Relaxed structures: P4/mmm NbRu(110) on Fddd TiGe2(010)

6 cells of NbRu(110) on 4 of TiGe2(010), with [1-10] along [30-1]; the film is strained by +1.3% and −1.2% in the plane and +0.2% along its normal. The learned potential PET-MAD placed the film on the substrate, for up to three pairs of terminations. DFT then relaxed up to 6 Å on each side of the interface, with the rest of the substrate held and the rest of the film rigid, and the same atoms of each slab alone.

The interface (48 Ge, 36 Nb, 36 Ru and 24 Ti atoms), relaxed in r2SCAN+rVV10:
144
Lattice="7.5235 4.3698 0 -5.0156 8.7395 0 0 0 38.4" pbc="T T F"
Ge -1.242 2.191 6.978
Ge 3.773 2.191 6.978
Ge -3.75 6.561 6.978
Ge 1.266 6.561 6.978
Ti -2.502 4.371 7.693
Ti 2.514 4.371 7.693
Ti -5.01 8.741 7.693
Ti 0.006 8.741 7.693
Ge 1.263 2.184 8.189
Ge -1.245 6.554 8.189
Ge 3.771 6.554 8.189
Ge 1.263 10.924 8.189
Ge 0.004 4.365 8.8
Ge 5.019 4.365 8.8
Ge -2.504 8.735 8.8
Ge 2.512 8.735 8.8
Ti 3.761 2.184 9.748
Ti -3.762 6.554 9.748
Ti 1.253 6.554 9.748
Ti 6.269 6.554 9.748
Ge -2.506 4.37 10.42
Ge 2.51 4.37 10.42
Ge -5.013 8.739 10.42
Ge 0.002 8.739 10.42
Ge 1.252 2.185 11.061
Ge -1.256 6.555 11.061
Ge 3.759 6.555 11.061
Ge 1.251 10.925 11.061
Ti 0 4.372 11.785
Ti 5.015 4.372 11.785
Ti -2.508 8.742 11.785
Ti 2.507 8.742 11.785
Ge -1.254 2.185 12.519
Ge 3.762 2.185 12.519
Ge -3.762 6.555 12.519
Ge 1.254 6.555 12.519
Ge 0 0 13.248
Ge -2.508 4.37 13.248
Ge 2.508 4.37 13.248
Ge 0 8.739 13.248
Ti 3.769 6.548 13.934
Ti -1.251 6.564 13.941
Ti 1.258 2.187 13.974
Ti 1.264 10.92 13.998
Ge 0.002 4.383 14.67
Ge 5.028 4.375 14.684
Ge -2.506 8.748 14.655
Ge 2.515 8.73 14.669
Ge -1.24 2.207 15.383
Ge 1.266 6.551 15.418
Ge -1.224 10.934 15.381
Ge 3.759 10.922 15.375
Ti 2.506 4.367 16.101
Ti 7.517 4.377 16.063
Ti 0.02 8.745 16.076
Ti -2.511 4.375 16.165
Ge 3.778 6.522 16.786
Ge -1.238 6.553 16.777
Ge 1.26 2.211 16.933
Ge 1.305 10.895 17.034
Ge -2.377 8.717 17.519
Ge 5.057 4.383 17.608
Ge -0.091 4.442 17.687
Ge 2.607 8.65 17.657
Ti -3.745 6.62 18.163
Ti 6.222 6.597 18.174
Ti -1.2 10.899 18.167
Ti 1.275 6.542 18.306
Ge 0.268 0.239 18.637
Ge 2.527 4.252 18.72
Ge 0.007 8.783 18.771
Ge 4.878 8.718 18.963
Nb 0.911 2.454 20.397
Nb 4.729 4.708 20.425
Nb -2.329 8.454 20.352
Nb -0.703 5.278 20.525
Nb 1.147 10.583 20.478
Nb 3.013 7.66 20.561
Ru 3.813 10.451 20.631
Ru 3.468 2.455 20.749
Ru 5.829 7.023 20.71
Ru 1.922 5.093 20.836
Ru 0.322 7.588 20.794
Ru 7.284 4.312 20.901
Nb 4.639 8.623 22.624
Nb -0.739 9.367 22.564
Nb -4.123 7.339 22.749
Ru 1.973 9.377 22.722
Ru 1.64 1.267 22.756
Ru 5.481 3.261 22.817
Ru 0.055 4.013 22.801
Ru 3.963 5.964 22.8
Ru -1.491 6.646 22.764
Nb 2.776 3.637 22.86
Nb 6.568 5.845 22.913
Nb 1.346 6.641 22.985
Nb -0.68 5.488 24.899
Nb 2.92 7.634 24.89
Ru 0.187 8.227 24.949
Nb -2.379 8.371 24.863
Nb 1.303 10.579 24.884
Ru 3.631 2.186 24.964
Nb 0.795 2.475 25.04
Nb 4.799 4.789 25.034
Ru 2.064 4.908 25.009
Ru 5.622 7.489 24.955
Ru 4.063 10.185 24.957
Ru 2.486 12.92 24.976
Ru 1.755 1.076 27.118
Ru 5.517 3.26 27.118
Nb 2.8 3.625 27.118
Ru 0.083 3.989 27.118
Nb 6.562 5.81 27.118
Ru 3.845 6.174 27.118
Nb 1.129 6.539 27.118
Ru -1.588 6.902 27.118
Nb 4.89 8.723 27.118
Ru 2.173 9.087 27.118
Nb -0.543 9.452 27.118
Nb 3.218 11.637 27.118
Ru 3.639 2.171 29.279
Nb 0.922 2.533 29.328
Ru 7.401 4.356 29.279
Nb 4.684 4.717 29.328
Ru 1.967 5.084 29.279
Nb -0.75 5.446 29.328
Ru 5.729 7.269 29.279
Nb 3.012 7.631 29.328
Ru 0.295 7.997 29.279
Nb -2.422 8.359 29.328
Ru 4.057 10.182 29.279
Nb 1.34 10.544 29.328
Ru 1.769 1.085 31.314
Ru 5.53 3.27 31.314
Ru 0.097 3.999 31.314
Ru 3.859 6.184 31.314
Ru -1.575 6.912 31.314
Ru 2.187 9.097 31.314
Nb 2.804 3.629 31.496
Nb 6.565 5.814 31.496
Nb 1.132 6.542 31.496
Nb 4.893 8.727 31.496
Nb -0.54 9.455 31.496
Nb 3.222 11.64 31.496

The strained slab of P4/mmm NbRu(110) alone (36 Nb and 36 Ru atoms), relaxed in r2SCAN+rVV10:
72
Lattice="7.5235 4.3698 0 -5.0156 8.7395 0 0 0 24" pbc="T T F"
Nb 0.875 2.546 6.482
Nb 4.669 4.75 6.463
Nb -0.655 5.403 6.579
Nb 1.389 10.683 6.551
Ru 3.75 2.32 6.733
Nb -2.508 8.181 6.696
Ru 7.215 4.494 6.783
Ru 1.943 4.932 6.76
Ru 5.808 7.248 6.819
Nb 2.826 7.595 6.803
Ru 0.18 7.994 6.751
Ru 4.136 9.898 6.769
Nb -4.15 7.32 8.626
Nb -0.686 9.4 8.642
Ru 1.608 1.323 8.746
Nb 2.824 3.588 8.746
Ru 5.526 3.247 8.802
Ru 0.082 3.978 8.814
Nb 6.543 5.822 8.832
Ru 3.965 5.912 8.791
Ru -1.468 6.62 8.766
Nb 4.785 8.639 8.797
Ru 1.996 9.326 8.766
Nb 1.252 6.588 8.856
Nb -2.416 8.333 10.809
Nb -0.567 5.527 10.934
Nb 2.873 7.583 10.876
Ru 0.181 8.243 10.949
Nb 1.363 10.591 10.885
Ru 3.651 2.195 10.953
Nb 0.843 2.477 11.004
Nb 4.811 4.771 11.019
Ru 2.102 4.876 10.962
Ru 5.659 7.456 11.007
Ru 4.084 10.161 10.96
Ru 2.495 12.922 10.96
Ru 1.778 1.094 13.112
Ru 5.54 3.279 13.112
Nb 2.823 3.644 13.112
Ru 0.106 4.007 13.112
Nb 6.585 5.829 13.112
Ru 3.868 6.192 13.112
Nb 1.151 6.557 13.112
Ru -1.566 6.921 13.112
Nb 4.913 8.742 13.112
Ru 2.196 9.105 13.112
Nb -0.521 9.47 13.112
Nb 3.241 11.655 13.112
Ru 3.661 2.189 15.273
Nb 0.944 2.551 15.322
Ru 7.423 4.374 15.273
Nb 4.706 4.736 15.322
Ru 1.99 5.103 15.273
Nb -0.728 5.465 15.322
Ru 5.751 7.287 15.273
Nb 3.034 7.649 15.322
Ru 0.318 8.016 15.273
Nb -2.399 8.378 15.322
Ru 4.079 10.201 15.273
Nb 1.362 10.562 15.322
Ru 1.791 1.104 17.308
Ru 5.553 3.289 17.308
Ru 0.119 4.017 17.308
Ru 3.881 6.202 17.308
Ru -1.553 6.931 17.308
Ru 2.209 9.116 17.308
Nb 2.826 3.648 17.49
Nb 6.588 5.833 17.49
Nb 1.154 6.561 17.49
Nb 4.916 8.746 17.49
Nb -0.518 9.474 17.49
Nb 3.244 11.659 17.49
